Relaxed crystal structures

Sr2Bi2O5 (P21/m), relaxed in HSE06:
{"group": "P2_1/m", "cell": {"a": 7.531, "b": 6.167, "c": 7.677, "beta": 104.36}, "sites": [["Sr", "2e", 0.1049, 0.25, 0.1495], ["Sr", "2e", 0.1312, 0.25, 0.6576], ["Bi", "2e", 0.6232, 0.25, 0.0354], ["Bi", "2e", 0.6389, 0.25, 0.5283], ["O", "2e", 0.5259, 0.25, 0.7536], ["O", "4f", 0.1701, 0.5113, 0.4092], ["O", "4f", 0.1843, 0.5113, 0.9268]]}

Ba2Bi2O5 (P21/m), relaxed in HSE06:
{"group": "P2_1/m", "cell": {"a": 7.75, "b": 6.446, "c": 8.125, "beta": 104.79}, "sites": [["Ba", "2e", 0.117, 0.25, 0.153], ["Ba", "2e", 0.1378, 0.25, 0.6592], ["Bi", "2e", 0.6262, 0.25, 0.0277], ["Bi", "2e", 0.639, 0.25, 0.5376], ["O", "2e", 0.5447, 0.25, 0.7594], ["O", "4f", 0.1766, 0.5189, 0.4117], ["O", "4f", 0.1888, 0.5189, 0.9274]]}

Ba2Lu2O5 (Ima2), relaxed in HSE06:
{"group": "Ima2", "cell": {"a": 16.542, "b": 6.325, "c": 6.145}, "sites": [["Ba", "8c", 0.1068, 0.0245, 0.497], ["Lu", "4a", 0, 0, 0.0043], ["Lu", "4b", 0.25, 0.9304, 0.9638], ["O", "8c", 0.9885, 0.2543, 0.2517], ["O", "8c", 0.1377, 0.066, 0.0263], ["O", "4b", 0.25, 0.8612, 0.6283]]}

Pb2Lu2O5 (P21/m), relaxed in HSE06:
{"group": "P2_1/m", "cell": {"a": 7.252, "b": 5.701, "c": 7.127, "beta": 104.01}, "sites": [["Lu", "2e", 0.0764, 0.25, 0.1422], ["Lu", "2e", 0.1206, 0.25, 0.6533], ["Pb", "2e", 0.5957, 0.25, 0.042], ["Pb", "2e", 0.6223, 0.25, 0.5097], ["O", "2e", 0.4527, 0.25, 0.7311], ["O", "4f", 0.1391, 0.4955, 0.3977], ["O", "4f", 0.1635, 0.4961, 0.9281]]}

Lu2Be2O5 (C2/c), relaxed in HSE06:
{"group": "C2/c", "cell": {"a": 7.483, "b": 6.915, "c": 6.918, "beta": 93.37}, "sites": [["Lu", "8f", 0.2627, 0.9516, 0.1769], ["Be", "8f", 0.0291, 0.2269, 0.0262], ["O", "4a", 0, 0, 0], ["O", "4c", 0.25, 0.25, 0], ["O", "4e", 0, 0.2784, 0.25], ["O", "8f", 0.8775, 0.3465, 0.9018]]}

Tl2Hf2O5 (C2/m), relaxed in HSE06:
{"group": "C2/m", "cell": {"a": 12.25, "b": 3.958, "c": 7.265, "beta": 89.55}, "sites": [["Tl", "4i", 0.3716, 0, 0.071], ["Hf", "4i", 0.1522, 0, 0.4109], ["O", "2c", 0, 0, 0.5], ["O", "4i", 0.1658, 0, 0.1467], ["O", "4i", 0.3109, 0, 0.535]]}

Sr2Lu2O5 (Cmcm), relaxed in HSE06:
{"group": "Cmcm", "cell": {"a": 3.317, "b": 11.524, "c": 14.047}, "sites": [["Sr", "4a", 0, 0, 0], ["Sr", "4c", 0, 0.5131, 0.25], ["Lu", "8f", 0, 0.2628, 0.1148], ["O", "4c", 0, 0.1712, 0.25], ["O", "8f", 0, 0.346, 0.5491], ["O", "8f", 0, 0.1121, 0.6438]]}

Ba2Lu2O5 (Pbam), relaxed in HSE06:
{"group": "Pbam", "cell": {"a": 6.15, "b": 12.112, "c": 4.166}, "sites": [["Ba", "4g", 0.2406, 0.3816, 0], ["Lu", "4h", 0.2524, 0.134, 0.5], ["O", "4g", 0.182, 0.0938, 0], ["O", "4h", -0.0583, 0.2246, 0.5], ["O", "2d", 0.5, 0, 0.5]]}

Lu2Cd2O5 (Cmcm), relaxed in HSE06:
{"group": "Cmcm", "cell": {"a": 3.243, "b": 10.784, "c": 13.741}, "sites": [["Cd", "4a", 0, 0, 0], ["Cd", "4c", 0, 0.5151, 0.25], ["Lu", "8f", 0, 0.2651, 0.1135], ["O", "4c", 0, 0.163, 0.25], ["O", "8f", 0, 0.3476, 0.5449], ["O", "8f", 0, 0.0995, 0.6446]]}

Hf2O3(OH)2 (P21/m), relaxed in HSE06:
{"group": "P2_1/m", "cell": {"a": 7.419, "b": 3.409, "c": 8.142, "beta": 116.98}, "sites": [["Hf", "2e", 0.1896, 0.25, 0.1926], ["Hf", "2e", 0.7213, 0.25, 0.1433], ["O", "2e", 0.8797, 0.25, 0.9846], ["O", "2e", 0.3919, 0.25, 0.0456], ["O", "2e", 0.023, 0.25, 0.3242], ["O", "2e", 0.3632, 0.75, 0.3489], ["O", "2e", 0.717, 0.75, 0.3073], ["H", "2e", 0.4991, 0.75, 0.3578], ["H", "2e", 0.8272, 0.75, 0.4353]]}

Bi2Be2O5 (C2/c), relaxed in HSE06:
{"group": "C2/c", "cell": {"a": 7.643, "b": 7.447, "c": 7.415, "beta": 89.49}, "sites": [["Bi", "8f", 0.2562, 0.916, 0.1662], ["Be", "8f", 0.0461, 0.2095, 0.0364], ["O", "4a", 0, 0, 0], ["O", "4c", 0.25, 0.25, 0], ["O", "4e", 0, 0.2614, 0.25], ["O", "8f", 0.8949, 0.3255, 0.9245]]}

Ba2Lu2O5 (Pmma), relaxed in HSE06:
{"group": "Pmma", "cell": {"a": 6.082, "b": 8.443, "c": 6.064}, "sites": [["Ba", "2e", 0.25, 0, 0.2325], ["Ba", "2f", 0.25, 0.5, 0.2529], ["Lu", "4k", 0.25, 0.2417, 0.7387], ["O", "2e", 0.25, 0, 0.685], ["O", "4g", 0, 0.2553, 0], ["O", "4h", 0, 0.3109, 0.5]]}

Ba2Lu2O5 (Cmcm), relaxed in HSE06:
{"group": "Cmcm", "cell": {"a": 3.38, "b": 12.136, "c": 14.406}, "sites": [["Ba", "4a", 0, 0, 0], ["Ba", "4c", 0, 0.5127, 0.25], ["Lu", "8f", 0, 0.2611, 0.1161], ["O", "4c", 0, 0.1778, 0.25], ["O", "8f", 0, 0.3398, 0.5537], ["O", "8f", 0, 0.12, 0.6426]]}
